Relaxed surfaces of Sc2Al5Ga2 (P4/mmm)

Miller indices refer to the conventional cell with roughly a = 4.1 Å, c = 18.6 Å. A slab's termination, or an adsorbate's site, needn't be the most stable one. Unless it was free, the lattice is the bulk crystal's, which may come from another functional.

A (001) slab (10 Al, 4 Ga and 4 Sc atoms), relaxed in RPBE:
18
Lattice="4.1563 0 0 0 4.1563 0 0 0 31.3134" pbc="T T F"
Ga 2.078 0 7.276
Ga 0 2.078 7.276
Sc 0 0 9.439
Al 2.078 2.078 9.455
Al 2.078 0 11.503
Al 0 2.078 11.503
Sc 0 0 13.585
Al 2.078 2.078 13.588
Al 2.078 0 15.657
Al 0 2.078 15.657
Sc 0 0 17.728
Al 2.078 2.078 17.725
Al 2.078 0 19.811
Al 0 2.078 19.811
Sc 0 0 21.875
Al 2.078 2.078 21.859
Ga 2.078 0 24.037
Ga 0 2.078 24.037

A (001) slab with Cl added as an adsorbate (20 Al, 1 Cl, 8 Ga and 8 Sc atoms), relaxed in RPBE with the first 28 atoms held:
37
Lattice="4.1563 4.1563 0 -4.1563 4.1563 0 0 0 31.3134" pbc="T T F"
Ga 0 2.078 6.026
Ga -2.078 4.156 6.026
Ga 2.078 4.156 6.026
Ga 0 6.235 6.026
Sc 0 0 8.189
Al -2.078 2.078 8.205
Al 2.078 2.078 8.205
Sc 0 4.156 8.189
Al 0 2.078 10.253
Al -2.078 4.156 10.253
Al 2.078 4.156 10.253
Al 0 6.235 10.253
Sc 0 0 12.335
Al -2.078 2.078 12.338
Al 2.078 2.078 12.338
Sc 0 4.156 12.335
Al 0 2.078 14.407
Al -2.078 4.156 14.407
Al 2.078 4.156 14.407
Al 0 6.235 14.407
Sc 0 0 16.478
Al -2.078 2.078 16.475
Al 2.078 2.078 16.475
Sc 0 4.156 16.478
Al 0 2.078 18.561
Al -2.078 4.156 18.561
Al 2.078 4.156 18.561
Al 0 6.235 18.561
Al -2.063 2.093 20.403
Al 2.069 2.069 20.718
Sc 4.135 4.135 20.652
Sc 0.001 4.158 20.696
Ga -0.245 2.036 22.649
Ga -2.12 3.912 22.649
Ga 2.053 4.264 22.75
Ga 0.108 6.209 22.75
Cl 2.685 2.685 24.609

A (001) slab with Cl added as an adsorbate (20 Al, 1 Cl, 8 Ga and 8 Sc atoms), relaxed in RPBE with the first 28 atoms held:
37
Lattice="4.1563 4.1563 0 -4.1563 4.1563 0 0 0 31.3134" pbc="T T F"
Ga 0 2.078 6.026
Ga -2.078 4.156 6.026
Ga 2.078 4.156 6.026
Ga 0 6.235 6.026
Sc 0 0 8.189
Al -2.078 2.078 8.205
Al 2.078 2.078 8.205
Sc 0 4.156 8.189
Al 0 2.078 10.253
Al -2.078 4.156 10.253
Al 2.078 4.156 10.253
Al 0 6.235 10.253
Sc 0 0 12.335
Al -2.078 2.078 12.338
Al 2.078 2.078 12.338
Sc 0 4.156 12.335
Al 0 2.078 14.407
Al -2.078 4.156 14.407
Al 2.078 4.156 14.407
Al 0 6.235 14.407
Sc 0 0 16.478
Al -2.078 2.078 16.475
Al 2.078 2.078 16.475
Sc 0 4.156 16.478
Al 0 2.078 18.561
Al -2.078 4.156 18.561
Al 2.078 4.156 18.561
Al 0 6.235 18.561
Al -2.078 2.095 20.406
Sc 0.009 4.142 20.673
Al -2.078 6.224 20.708
Sc -0.009 8.298 20.673
Ga -0.227 2.031 22.682
Ga -2.078 3.951 22.682
Ga 2.078 4.192 22.75
Ga 0.227 6.187 22.682
Cl 2.078 2.78 24.641

A (001) slab with Cl added as an adsorbate (20 Al, 1 Cl, 8 Ga and 8 Sc atoms), relaxed in RPBE with the first 28 atoms held:
37
Lattice="4.1563 4.1563 0 -4.1563 4.1563 0 0 0 31.3134" pbc="T T F"
Ga 0 2.078 6.026
Ga -2.078 4.156 6.026
Ga 2.078 4.156 6.026
Ga 0 6.235 6.026
Sc 0 0 8.189
Al -2.078 2.078 8.205
Al 2.078 2.078 8.205
Sc 0 4.156 8.189
Al 0 2.078 10.253
Al -2.078 4.156 10.253
Al 2.078 4.156 10.253
Al 0 6.235 10.253
Sc 0 0 12.335
Al -2.078 2.078 12.338
Al 2.078 2.078 12.338
Sc 0 4.156 12.335
Al 0 2.078 14.407
Al -2.078 4.156 14.407
Al 2.078 4.156 14.407
Al 0 6.235 14.407
Sc 0 0 16.478
Al -2.078 2.078 16.475
Al 2.078 2.078 16.475
Sc 0 4.156 16.478
Al 0 2.078 18.561
Al -2.078 4.156 18.561
Al 2.078 4.156 18.561
Al 0 6.235 18.561
Al 2.078 2.078 20.412
Sc 0 0 20.675
Al -2.078 2.078 20.68
Sc 0 4.156 20.675
Ga 0.144 2.078 22.71
Ga 2.078 4.013 22.71
Ga -2.078 4.3 22.71
Ga -0.144 6.235 22.71
Cl -2.078 2.078 24.505
